Relaxed point defects in BiTaO4 (Pnna)

Each is one defect in a periodic cell, named by the atoms that it adds and removes. Nearby atoms may have rearranged, and its site needn't be the most stable one. Unless it was free, the lattice is the bulk crystal's, which may come from another functional.

One interstitial Ag atom (AgBi16O64Ta16, charge -1), loosely relaxed in r2SCAN:
97
Lattice="11.3192 0 0 5.6596 0 -9.9692 0 11.8009 0" pbc="T T T"
O 7.617 3.602 -9.898
O 6.526 8.205 -9.908
O 12.225 8.244 -9.904
O 16.54 10.66 -9.566
O 8.944 1.091 -9.474
O 14.666 1.131 -9.497
O 10.851 10.651 -9.537
Bi 13.438 6.202 -9.195
Ag 11.161 5.101 -8.897
Bi 12.72 11.777 -8.853
Bi 7.072 11.732 -8.827
Ta 9.13 2.884 -8.677
Ta 14.903 2.946 -8.708
Ta 10.547 8.824 -8.682
Ta 16.253 8.886 -8.742
Bi 7.062 5.91 -8.593
O 5.142 7.046 -7.978
O 8.955 4.761 -7.888
O 14.621 4.688 -7.845
O 10.629 7.247 -7.652
O 7.644 2.276 -7.47
O 13.296 2.349 -7.533
O 6.446 9.559 -7.502
O 9.216 9.613 -7.538
O 12.135 9.561 -7.549
O 14.995 9.57 -7.473
O 4.859 2.303 -7.444
O 10.479 2.385 -7.435
O 13.753 7.139 -7.202
O 6.137 4.767 -7.015
O 7.913 7.092 -7.035
O 11.679 4.835 -6.672
Bi 4.222 5.915 -6.382
Ta 13.402 8.846 -6.32
Ta 6.379 2.972 -6.179
Ta 12.064 3.031 -6.218
Bi 9.799 5.958 -6.202
Ta 7.731 8.901 -6.249
Bi 9.887 0.048 -6.092
Bi 4.242 11.796 -6.143
O 13.69 10.661 -5.49
O 6.121 1.177 -5.392
O 11.775 1.167 -5.44
O 7.995 10.68 -5.417
O 9.316 8.244 -5.109
O 4.829 3.608 -5.024
O 3.637 8.197 -5.048
O 12.165 8.247 -5.018
O 10.497 3.466 -4.874
O 7.673 3.596 -4.918
O 13.33 3.587 -4.905
O 6.475 8.26 -4.949
O 3.275 1.165 -4.611
O 10.861 10.639 -4.608
O 5.15 10.659 -4.564
O 8.956 1.125 -4.484
Bi 12.743 0.002 -3.94
Bi 7.054 0.029 -3.841
Ta 10.592 8.838 -3.799
Ta 4.886 8.865 -3.788
Ta 3.585 2.923 -3.72
Ta 9.213 2.928 -3.659
Bi 12.778 5.829 -3.704
Bi 7.09 5.896 -3.559
O 10.822 6.993 -3.159
O 3.32 4.719 -2.961
O 5.205 7.077 -2.932
O 8.924 4.707 -2.803
O 9.277 9.48 -2.553
O 4.869 2.207 -2.531
O 7.602 2.201 -2.541
O 2.034 2.269 -2.49
O 12.094 9.45 -2.52
O 3.62 9.495 -2.492
O 6.423 9.539 -2.518
O 10.439 2.248 -2.34
O 11.837 4.662 -2.174
O 6.096 4.704 -2.083
O 2.291 7.047 -2.101
O 8.016 7.075 -2.033
Bi 4.226 5.948 -1.394
Bi 10.013 5.932 -1.385
Ta 6.391 2.91 -1.254
Ta 2.084 8.826 -1.28
Ta 7.744 8.936 -1.316
Ta 0.747 2.938 -1.241
Bi 9.938 0.059 -1.124
Bi 4.23 11.775 -1.094
O 8.005 10.705 -0.494
O 6.124 1.128 -0.432
O 0.491 1.154 -0.402
O 2.348 10.616 -0.437
O 4.692 3.385 -0.139
O 7.722 3.509 -0.051
O 3.707 8.159 -0.091
O 9.354 8.355 -0.093
O 10.501 3.665 -0.021

One interstitial Ag atom (AgBi16O64Ta16, atomic moments summing to 0.8 μB), loosely relaxed in r2SCAN:
97
Lattice="11.3192 0 0 5.6596 0 -9.9692 0 11.8009 0" pbc="T T T"
O 14.947 8.274 -9.968
O 7.623 3.6 -9.913
O 6.491 8.201 -9.922
O 12.208 8.219 -9.899
O 16.518 10.651 -9.562
O 8.944 1.099 -9.491
O 14.644 1.152 -9.524
O 10.855 10.64 -9.547
Bi 13.484 6.316 -9.117
Ag 11.176 5.138 -8.909
Bi 12.72 11.784 -8.863
Bi 7.064 11.74 -8.835
Ta 9.138 2.883 -8.678
Ta 14.897 2.96 -8.717
Ta 10.538 8.825 -8.698
Ta 16.25 8.888 -8.715
Bi 7.067 5.91 -8.579
O 8.948 4.748 -7.883
O 14.675 4.735 -7.884
O 5.157 7.063 -7.93
O 10.672 7.173 -7.746
O 4.853 2.317 -7.459
O 7.645 2.277 -7.482
O 13.313 2.368 -7.534
O 6.456 9.549 -7.502
O 12.123 9.544 -7.532
O 9.238 9.575 -7.516
O 10.488 2.375 -7.446
O 14.991 9.571 -7.445
O 13.752 7.142 -7.147
O 6.144 4.771 -7.003
O 7.939 7.083 -7.026
O 11.717 4.831 -6.738
Bi 4.251 5.905 -6.343
Ta 13.392 8.875 -6.286
Ta 6.382 2.967 -6.189
Ta 12.068 3.032 -6.227
Bi 9.825 5.956 -6.227
Ta 7.728 8.887 -6.233
Bi 4.232 0 -6.137
Bi 9.897 0.03 -6.103
O 13.677 10.666 -5.457
O 6.114 1.169 -5.407
O 11.775 1.166 -5.447
O 8.004 10.668 -5.416
O 9.32 8.231 -5.09
O 4.828 3.603 -5.026
O 3.627 8.194 -5.034
O 12.153 8.229 -5
O 10.497 3.497 -4.908
O 7.667 3.583 -4.923
O 13.328 3.596 -4.91
O 6.473 8.25 -4.942
O 3.273 1.165 -4.597
O 10.842 10.642 -4.583
O 5.152 10.656 -4.568
O 8.95 1.126 -4.517
Bi 7.054 0.027 -3.858
Bi 12.73 0.033 -3.917
Ta 10.597 8.845 -3.791
Ta 4.871 8.869 -3.782
Ta 3.584 2.924 -3.726
Ta 9.224 2.916 -3.693
Bi 12.78 5.841 -3.718
Bi 7.083 5.901 -3.559
O 10.832 6.988 -3.122
O 3.308 4.731 -2.966
O 5.191 7.072 -2.945
O 8.928 4.701 -2.848
O 4.859 2.228 -2.516
O 7.623 2.211 -2.533
O 2.026 2.274 -2.502
O 9.29 9.437 -2.506
O 3.614 9.496 -2.487
O 6.42 9.526 -2.51
O 12.096 9.455 -2.523
O 10.457 2.239 -2.383
O 11.826 4.677 -2.174
O 6.089 4.71 -2.084
O 2.3 7.043 -2.102
O 8.008 7.048 -1.996
Bi 10.038 5.878 -1.453
Bi 4.199 5.95 -1.426
Ta 6.402 2.918 -1.262
Ta 2.071 8.831 -1.27
Ta 7.737 8.926 -1.319
Ta 0.746 2.931 -1.241
Bi 9.928 0.062 -1.129
Bi 4.233 11.777 -1.104
O 8.011 10.684 -0.481
O 0.482 1.148 -0.413
O 6.119 1.137 -0.434
O 2.343 10.618 -0.437
O 4.718 3.437 -0.123
O 10.491 3.645 -0.056
O 3.682 8.168 -0.089
O 7.693 3.566 -0.033

One interstitial Ag atom (AgBi16O64Ta16, charge +2, atomic moments summing to 0.9 μB), loosely relaxed in r2SCAN:
97
Lattice="11.3192 0 0 5.6596 0 -9.9692 0 11.8009 0" pbc="T T T"
O 7.556 3.573 -9.938
O 14.888 8.17 -9.905
O 13.231 3.579 -9.838
O 9.129 8.089 -9.742
O 10.794 10.616 -9.55
O 16.486 10.63 -9.561
O 14.586 1.074 -9.49
O 8.932 1.178 -9.521
Bi 7.049 0.016 -8.878
Bi 7.489 6.563 -8.896
Ag 5.811 4.302 -8.792
Bi 12.65 11.694 -8.836
Ta 14.702 2.816 -8.675
Ta 9.25 3.002 -8.714
Ta 10.565 8.857 -8.672
Ta 16.194 8.868 -8.727
Bi 12.812 5.952 -8.575
O 9.106 4.841 -8.038
O 14.846 4.771 -8.006
O 5.364 7.088 -7.977
O 10.949 7.09 -7.863
O 6.541 9.533 -7.554
O 12.206 9.507 -7.584
O 4.904 2.39 -7.544
O 7.73 2.399 -7.456
O 10.562 2.372 -7.522
O 13.363 2.304 -7.412
O 15.038 9.509 -7.372
O 9.395 9.555 -7.333
O 11.903 4.778 -7.006
O 13.783 7.073 -7.045
O 8.154 7.173 -7.023
O 6.335 4.836 -6.861
Bi 9.96 5.884 -6.374
Bi 4.42 5.978 -6.381
Ta 6.444 2.952 -6.158
Ta 13.389 8.835 -6.215
Ta 7.725 8.924 -6.204
Ta 12.019 2.988 -6.149
Bi 4.224 11.744 -6.107
Bi 9.862 11.798 -6.096
O 6.107 1.158 -5.421
O 11.755 1.159 -5.444
O 7.985 10.677 -5.372
O 13.649 10.651 -5.449
O 4.803 3.622 -5.08
O 10.435 3.605 -5.083
O 6.403 8.187 -5.042
O 12.069 8.213 -5.026
O 13.278 3.566 -4.853
O 3.58 8.233 -4.931
O 9.214 8.208 -4.905
O 7.621 3.579 -4.814
O 3.283 1.154 -4.593
O 8.899 1.166 -4.56
O 5.146 10.64 -4.518
O 10.804 10.646 -4.544
Bi 12.701 0.007 -3.903
Bi 7.016 0.021 -3.833
Ta 3.629 2.919 -3.778
Ta 9.233 2.914 -3.72
Ta 4.949 8.806 -3.747
Ta 10.535 8.839 -3.737
Bi 7.159 5.875 -3.635
Bi 12.82 5.907 -3.58
O 5.238 7.003 -2.984
O 3.346 4.692 -2.898
O 9.021 4.724 -2.929
O 10.913 7.058 -2.935
O 4.949 2.244 -2.566
O 10.629 2.193 -2.637
O 6.562 9.468 -2.606
O 12.211 9.511 -2.604
O 2.137 2.205 -2.477
O 7.787 2.274 -2.412
O 9.386 9.482 -2.352
O 3.77 9.416 -2.325
O 6.207 4.697 -2.101
O 11.817 4.68 -2.125
O 2.39 7.023 -1.96
O 8.059 7.022 -2.038
Ta 12.078 2.845 -1.399
Bi 4.364 5.819 -1.402
Bi 9.955 5.891 -1.408
Ta 2.121 8.908 -1.342
Ta 6.404 2.906 -1.246
Ta 7.716 8.804 -1.248
Bi 4.213 0.058 -1.112
Bi 9.84 11.736 -1.132
O 0.437 1.122 -0.486
O 6.107 1.125 -0.433
O 2.352 10.645 -0.432
O 7.971 10.601 -0.418
O 10.3 3.456 -0.285
O 4.751 3.566 -0.182
O 6.37 8.187 -0.047
O 0.802 8.263 -0.03

One interstitial Na atom (Bi16NaO64Ta16, charge +1), loosely relaxed in r2SCAN:
97
Lattice="11.3192 0 0 5.6596 0 -9.9692 0 11.8009 0" pbc="T T T"
O 13.284 3.612 -9.952
O 9.229 8.118 -9.867
O 6.506 8.205 -9.867
O 12.1 8.194 -9.928
O 14.94 8.183 -9.939
O 10.834 10.613 -9.558
O 16.515 10.639 -9.557
O 8.981 1.127 -9.468
O 14.601 1.105 -9.51
Bi 7.071 0.004 -8.858
Ta 14.798 2.917 -8.764
Bi 12.688 11.755 -8.846
Ta 9.268 2.975 -8.738
Na 6.228 3.634 -8.702
Ta 10.535 8.848 -8.688
Ta 16.183 8.895 -8.714
Bi 12.752 5.959 -8.6
Bi 7.146 6.313 -8.645
O 9.006 4.803 -8.023
O 14.685 4.79 -8.012
O 5.238 7.123 -7.87
O 10.89 7.095 -7.845
O 10.513 2.335 -7.466
O 13.321 2.324 -7.519
O 4.851 2.446 -7.507
O 7.647 2.443 -7.503
O 12.139 9.539 -7.515
O 6.474 9.563 -7.478
O 9.324 9.568 -7.394
O 14.972 9.551 -7.42
O 13.703 7.098 -7.06
O 6.21 4.849 -6.951
O 11.815 4.769 -7.048
O 8.089 7.169 -7.027
Bi 4.294 5.855 -6.388
Bi 9.917 5.851 -6.389
Ta 12.073 2.975 -6.224
Ta 7.725 8.944 -6.189
Ta 13.371 8.854 -6.229
Bi 9.913 0.007 -6.091
Ta 6.423 3.007 -6.103
Bi 4.246 11.751 -6.117
O 13.678 10.676 -5.462
O 6.127 1.202 -5.4
O 11.787 1.183 -5.415
O 8.012 10.7 -5.376
O 10.489 3.625 -5.045
O 13.34 3.634 -4.974
O 4.835 3.653 -5.028
O 6.456 8.233 -4.951
O 9.263 8.237 -4.956
O 3.613 8.254 -4.974
O 7.68 3.669 -4.881
O 12.116 8.237 -4.95
O 3.303 1.177 -4.632
O 8.903 1.209 -4.612
O 5.163 10.67 -4.507
O 10.826 10.667 -4.507
Bi 12.749 0.018 -3.891
Bi 7.054 0.054 -3.832
Ta 3.585 2.934 -3.766
Ta 9.265 2.946 -3.743
Ta 4.916 8.837 -3.736
Ta 10.541 8.854 -3.716
Bi 7.111 5.918 -3.598
Bi 12.758 5.932 -3.612
O 3.283 4.702 -2.909
O 8.976 4.719 -2.894
O 5.189 7.036 -2.942
O 10.857 7.046 -2.933
O 2.011 2.198 -2.655
O 10.556 2.169 -2.59
O 4.857 2.271 -2.519
O 7.707 2.278 -2.52
O 6.494 9.494 -2.518
O 12.14 9.473 -2.483
O 3.685 9.449 -2.371
O 9.327 9.489 -2.39
O 11.773 4.689 -2.152
O 6.132 4.709 -2.116
O 2.344 7.021 -1.995
O 8.031 7.028 -2.003
Ta 12.075 2.881 -1.417
Bi 4.267 5.844 -1.386
Bi 9.93 5.867 -1.376
Ta 6.409 2.927 -1.275
Ta 2.105 8.861 -1.259
Ta 7.712 8.833 -1.229
Bi 4.227 0.004 -1.099
Bi 9.875 11.771 -1.122
O 0.479 1.142 -0.474
O 6.127 1.13 -0.465
O 2.362 10.629 -0.397
O 8.01 10.614 -0.397
O 2.077 3.479 -0.171
O 10.398 3.484 -0.199
O 4.839 3.579 -0.091

One interstitial Na atom (Bi16NaO64Ta16, charge -1), loosely relaxed in r2SCAN:
97
Lattice="11.3192 0 0 5.6596 0 -9.9692 0 11.8009 0" pbc="T T T"
O 13.257 3.621 -9.893
O 6.578 8.224 -9.932
O 12.194 8.237 -9.896
O 14.612 1.123 -9.506
O 8.976 1.152 -9.485
O 10.878 10.676 -9.548
O 16.525 10.658 -9.547
Bi 7.53 6.212 -9.208
Bi 12.735 11.748 -8.836
Bi 7.049 11.776 -8.836
Ta 14.783 2.921 -8.708
Ta 9.246 2.96 -8.701
Ta 16.221 8.834 -8.692
Ta 10.594 8.894 -8.738
Na 6.122 3.964 -8.572
Bi 12.731 5.91 -8.613
O 14.694 4.798 -7.996
O 10.811 7.05 -7.99
O 8.934 4.72 -7.911
O 5.086 7.197 -7.777
O 6.498 9.588 -7.565
O 13.323 2.328 -7.467
O 7.603 2.425 -7.486
O 4.845 2.466 -7.469
O 9.348 9.585 -7.462
O 12.121 9.556 -7.498
O 14.925 9.587 -7.499
O 10.513 2.334 -7.442
O 8.092 7.166 -7.278
O 13.617 7.104 -7.087
O 11.809 4.777 -7.009
O 6.129 4.817 -6.621
Bi 9.843 5.93 -6.43
Bi 4.266 5.918 -6.34
Ta 7.741 8.837 -6.331
Ta 13.399 8.861 -6.255
Ta 12.042 2.984 -6.172
Bi 4.23 0.005 -6.06
Ta 6.411 3.002 -6.056
Bi 9.897 11.779 -6.13
O 8.037 10.637 -5.469
O 6.123 1.142 -5.381
O 11.794 1.164 -5.42
O 13.675 10.662 -5.424
O 3.645 8.227 -5.082
O 6.486 8.233 -5.053
O 9.29 8.168 -5.063
O 10.487 3.586 -5
O 12.14 8.218 -4.96
O 4.819 3.47 -4.869
O 13.321 3.585 -4.89
O 7.686 3.585 -4.8
O 8.944 1.146 -4.576
O 5.221 10.615 -4.594
O 10.824 10.619 -4.59
O 3.3 1.123 -4.479
Bi 12.723 0.007 -3.868
Bi 7.089 11.726 -3.894
Ta 4.93 8.784 -3.785
Ta 10.544 8.821 -3.789
Ta 9.252 2.909 -3.694
Ta 3.539 2.942 -3.626
Bi 7.108 5.875 -3.616
Bi 12.771 5.914 -3.588
O 5.196 7.008 -3.099
O 9.018 4.684 -2.859
O 10.851 7.043 -2.936
O 3.259 4.695 -2.76
O 1.97 2.161 -2.532
O 10.558 2.168 -2.526
O 6.474 9.432 -2.541
O 3.629 9.528 -2.546
O 9.279 9.482 -2.515
O 12.084 9.521 -2.531
O 7.726 2.22 -2.442
O 4.786 2.234 -2.341
O 6.195 4.617 -2.185
O 11.803 4.724 -2.063
O 2.378 7.12 -2.094
O 8.002 7.002 -2
Ta 6.412 2.947 -1.26
Ta 12.035 2.888 -1.309
Bi 9.948 5.871 -1.331
Ta 7.759 8.822 -1.264
Ta 2.114 8.96 -1.346
Bi 4.219 5.937 -1.187
Bi 4.275 0.085 -1.109
Bi 9.893 11.776 -1.102
O 8.007 10.638 -0.455
O 2.331 10.711 -0.478
O 0.44 1.164 -0.389
O 6.124 1.167 -0.373
O 10.38 3.502 -0.153
O 9.365 8.219 -0.08
O 3.71 8.35 -0.102
O 2.009 3.511 -0.05
O 4.813 3.675 -0.03

One interstitial Na atom (Bi16NaO64Ta16, atomic moments summing to 0.8 μB), loosely relaxed in r2SCAN:
97
Lattice="11.3192 0 0 5.6596 0 -9.9692 0 11.8009 0" pbc="T T T"
O 9.283 8.286 -9.963
O 13.268 3.623 -9.914
O 12.134 8.216 -9.923
O 6.549 8.253 -9.917
O 14.607 1.116 -9.502
O 8.975 1.155 -9.491
O 10.856 10.662 -9.541
O 16.523 10.651 -9.54
Bi 7.531 6.363 -9.089
Bi 12.724 11.745 -8.83
Bi 7.058 11.787 -8.848
Ta 14.8 2.923 -8.726
Ta 9.244 2.976 -8.714
Ta 16.201 8.847 -8.695
Ta 10.576 8.888 -8.707
Na 6.145 3.987 -8.622
Bi 12.736 5.919 -8.593
O 8.986 4.77 -7.966
O 14.697 4.8 -8.006
O 5.179 7.146 -7.869
O 10.836 7.079 -7.917
O 13.326 2.332 -7.483
O 4.864 2.475 -7.495
O 7.617 2.452 -7.509
O 6.48 9.579 -7.515
O 12.132 9.553 -7.503
O 14.946 9.561 -7.459
O 10.505 2.343 -7.449
O 9.337 9.584 -7.42
O 8.082 7.172 -7.181
O 13.657 7.108 -7.088
O 11.816 4.781 -6.999
O 6.175 4.825 -6.681
Bi 4.313 5.929 -6.384
Bi 9.868 5.908 -6.401
Ta 7.731 8.878 -6.271
Ta 12.049 2.974 -6.194
Ta 13.383 8.851 -6.235
Ta 6.418 3.012 -6.083
Bi 4.235 11.782 -6.09
Bi 9.888 11.788 -6.116
O 6.122 1.142 -5.414
O 11.781 1.158 -5.431
O 8.026 10.644 -5.409
O 13.676 10.654 -5.428
O 10.485 3.595 -5.006
O 3.639 8.225 -5.042
O 6.474 8.197 -5.009
O 9.277 8.167 -5.026
O 12.128 8.204 -4.958
O 4.818 3.5 -4.92
O 13.313 3.574 -4.903
O 7.681 3.598 -4.809
O 8.925 1.16 -4.574
O 5.193 10.621 -4.572
O 10.821 10.621 -4.577
O 3.297 1.119 -4.529
Bi 12.714 0.002 -3.879
Bi 7.066 11.788 -3.872
Ta 4.942 8.805 -3.783
Ta 10.529 8.828 -3.765
Ta 3.549 2.909 -3.686
Ta 9.261 2.915 -3.707
Bi 7.139 5.866 -3.619
Bi 12.752 5.919 -3.592
O 5.191 7.005 -3.023
O 8.991 4.694 -2.862
O 10.849 7.043 -2.929
O 3.264 4.688 -2.836
O 1.986 2.158 -2.554
O 7.708 2.247 -2.463
O 10.55 2.159 -2.534
O 3.658 9.472 -2.486
O 6.482 9.45 -2.545
O 9.29 9.478 -2.476
O 12.105 9.505 -2.536
O 4.808 2.237 -2.398
O 6.144 4.674 -2.143
O 11.774 4.698 -2.108
O 8.009 7.007 -2.004
O 2.346 7.059 -2.013
Bi 4.305 5.864 -1.372
Ta 12.051 2.884 -1.334
Bi 9.935 5.872 -1.339
Ta 7.736 8.822 -1.25
Ta 2.116 8.943 -1.339
Ta 6.408 2.928 -1.247
Bi 4.261 0.072 -1.104
Bi 9.888 11.776 -1.1
O 2.336 10.7 -0.478
O 0.446 1.157 -0.408
O 6.128 1.159 -0.391
O 7.998 10.627 -0.435
O 10.387 3.5 -0.169
O 2.027 3.527 -0.089
O 4.822 3.634 -0.06
O 9.321 8.213 -0.042

One interstitial H atom (Bi16HO64Ta16, charge -1), loosely relaxed in r2SCAN:
97
Lattice="11.3192 0 0 5.6596 0 -9.9692 0 11.8009 0" pbc="T T T"
O 7.64 3.625 -9.932
O 13.288 3.57 -9.92
O 14.985 8.114 -9.948
O 6.514 8.214 -9.878
O 12.161 8.179 -9.891
H 5.529 5.657 -9.704
O 8.955 1.139 -9.55
O 14.598 1.106 -9.514
O 10.845 10.624 -9.518
O 16.511 10.625 -9.527
Bi 7.08 -0.001 -8.84
Bi 12.718 11.785 -8.838
Ta 9.265 2.941 -8.708
Ta 14.89 2.917 -8.74
Bi 7.077 5.977 -8.723
Ta 10.574 8.826 -8.697
Ta 16.218 8.844 -8.691
Bi 12.753 5.908 -8.584
O 14.682 4.761 -7.988
O 10.856 7.031 -7.892
O 9.055 4.66 -7.845
O 5.298 7.16 -7.757
O 10.56 2.242 -7.508
O 4.854 2.279 -7.493
O 7.681 2.264 -7.543
O 13.358 2.286 -7.496
O 12.136 9.495 -7.473
O 6.496 9.559 -7.475
O 9.325 9.462 -7.405
O 14.96 9.507 -7.425
O 6.152 4.731 -7.122
O 11.842 4.727 -7.041
O 13.694 7.05 -7.028
O 8.041 7.036 -6.878
Bi 4.299 5.859 -6.393
Ta 6.427 2.964 -6.286
Bi 9.909 5.865 -6.333
Ta 12.08 2.934 -6.233
Ta 7.726 8.822 -6.216
Ta 13.395 8.837 -6.199
Bi 9.911 11.739 -6.073
Bi 4.242 11.783 -6.104
O 6.121 1.148 -5.461
O 11.799 1.137 -5.414
O 8.039 10.634 -5.386
O 13.672 10.635 -5.396
O 4.832 3.595 -5.06
O 10.484 3.572 -5.093
O 7.657 3.569 -4.995
O 3.641 8.206 -4.986
O 13.325 3.58 -4.94
O 6.477 8.228 -4.896
O 9.305 8.244 -4.918
O 12.137 8.2 -4.915
O 3.3 1.155 -4.569
O 8.933 1.154 -4.597
O 10.847 10.648 -4.477
O 5.17 10.65 -4.531
Bi 7.065 0.03 -3.894
Bi 12.737 0.009 -3.849
Ta 3.599 2.942 -3.757
Ta 9.264 2.936 -3.759
Ta 4.909 8.843 -3.721
Ta 10.572 8.831 -3.672
Bi 7.085 5.89 -3.635
Bi 12.728 5.898 -3.566
O 8.965 4.733 -3.05
O 3.314 4.73 -2.923
O 5.173 7.046 -2.921
O 10.885 7.065 -2.819
O 10.559 2.241 -2.563
O 2.048 2.284 -2.514
O 4.879 2.271 -2.516
O 7.703 2.303 -2.524
O 6.459 9.523 -2.464
O 12.166 9.518 -2.478
O 3.655 9.478 -2.423
O 9.344 9.502 -2.361
O 6.152 4.729 -2.073
O 11.75 4.686 -2.1
O 7.961 7.092 -2.108
O 2.349 7.015 -1.991
Bi 4.263 5.873 -1.368
Ta 6.413 2.929 -1.26
Bi 9.893 5.819 -1.307
Ta 0.766 2.916 -1.249
Ta 2.092 8.846 -1.218
Ta 7.727 8.823 -1.243
Bi 4.248 11.774 -1.106
Bi 9.883 11.755 -1.101
O 0.487 1.114 -0.463
O 6.14 1.123 -0.456
O 2.383 10.62 -0.388
O 8.029 10.605 -0.375
O 10.408 3.44 -0.158
O 4.807 3.567 -0.094
O 3.671 8.181 -0.008

One interstitial H atom (Bi16HO64Ta16, atomic moments summing to 0.7 μB), loosely relaxed in r2SCAN:
97
Lattice="11.3192 0 0 5.6596 0 -9.9692 0 11.8009 0" pbc="T T T"
O 7.721 3.625 -9.961
O 10.559 3.578 -9.952
O 12.136 8.181 -9.953
O 6.516 8.207 -9.949
O 16.301 3.674 -9.745
O 10.846 10.628 -9.557
O 16.532 10.639 -9.625
O 14.66 1.121 -9.496
O 8.991 1.161 -9.543
H 5.52 3.938 -8.969
Bi 7.084 0.008 -8.887
Bi 12.748 11.711 -8.885
Ta 16.218 8.885 -8.787
Ta 9.25 2.952 -8.694
Ta 10.565 8.84 -8.727
Ta 14.727 2.81 -8.594
Bi 12.726 5.886 -8.553
Bi 7.151 6.021 -8.639
O 5.219 7.054 -7.995
O 14.577 4.713 -7.891
O 8.984 4.752 -7.907
O 10.845 7.06 -7.886
O 7.655 2.276 -7.558
O 13.262 2.273 -7.467
O 6.459 9.493 -7.512
O 9.297 9.491 -7.46
O 12.136 9.498 -7.531
O 14.954 9.471 -7.509
O 4.788 2.294 -7.378
O 10.467 2.31 -7.375
O 6.112 4.672 -7.249
O 13.702 7.053 -7.053
O 11.781 4.736 -6.997
O 8.01 7.058 -7.003
Bi 4.272 5.917 -6.441
Ta 6.43 2.952 -6.254
Bi 9.901 5.907 -6.339
Ta 7.729 8.891 -6.238
Ta 13.39 8.875 -6.227
Bi 9.946 0.03 -6.069
Ta 12.007 2.957 -6.102
Bi 4.223 11.799 -6.082
O 13.668 10.641 -5.452
O 6.17 1.174 -5.428
O 8.03 10.664 -5.416
O 11.798 1.165 -5.321
O 7.726 3.622 -5.032
O 4.918 3.663 -4.999
O 3.66 8.225 -5.034
O 9.304 8.189 -5.028
O 12.14 8.152 -4.974
O 10.525 3.617 -4.935
O 13.359 3.619 -4.949
O 6.493 8.216 -4.945
O 3.347 1.215 -4.583
O 10.889 10.594 -4.601
O 9.023 1.149 -4.477
O 5.191 10.666 -4.531
Bi 7.084 0.013 -3.856
Ta 3.637 2.958 -3.78
Ta 10.558 8.834 -3.765
Ta 4.914 8.857 -3.759
Ta 9.194 2.972 -3.677
Bi 12.664 11.736 -3.69
Bi 7.041 5.913 -3.621
Bi 12.74 5.897 -3.599
O 3.303 4.743 -2.926
O 8.933 4.786 -2.95
O 5.189 7.064 -2.922
O 10.852 7.061 -2.913
O 7.605 2.343 -2.598
O 12.175 9.469 -2.566
O 2.02 2.296 -2.546
O 6.489 9.522 -2.536
O 9.327 9.518 -2.485
O 4.831 2.314 -2.44
O 3.687 9.483 -2.443
O 10.415 2.438 -2.305
O 2.374 7.052 -2.067
O 8.018 7.073 -2.105
O 6.138 4.756 -2.037
O 11.788 4.759 -2.024
Bi 4.246 5.902 -1.383
Bi 9.861 5.958 -1.381
Bi 10.018 0.026 -1.297
Ta 0.825 2.963 -1.28
Ta 2.102 8.856 -1.272
Ta 7.723 8.86 -1.257
Ta 6.397 2.95 -1.225
Bi 4.257 0.005 -1.141
O 6.176 1.133 -0.464
O 2.364 10.669 -0.485
O 0.48 1.215 -0.412
O 8.039 10.591 -0.426
O 9.339 8.154 -0.097
O 7.761 3.555 -0.024
O 3.644 8.173 -0.022
